Relaxed structures: Cu2GePAs

In Cu2GePAs, every As atom was replaced by Sb or Bi. Each began in the structure of Cu2GePAs, and the atoms and the lattice relaxed within its symmetry.

Cu2GePAs (P4mm), unstable to distortion according to a learned potential, relaxed in PBE (VASP):
{"group": "P4mm", "cell": {"a": 3.631, "c": 6.848}, "sites": [["As", "1b", 0.5, 0.5, 0.3464], ["Cu", "2c", 0, 0.5, 0.5843], ["Ge", "1b", 0.5, 0.5, 0.9523], ["P", "1a", 0, 0, 0.833]]}

Cu2GePSb (P4mm), held on the lattice of Cu2GePAs, relaxed in PBE (VASP):
{"group": "P4mm", "cell": {"a": 3.631, "c": 6.848}, "sites": [["Cu", "2c", 0, 0.5, 0.6032], ["Ge", "1b", 0.5, 0.5, 0.9194], ["P", "1a", 0, 0, 0.8471], ["Sb", "1b", 0.5, 0.5, 0.3274]]}
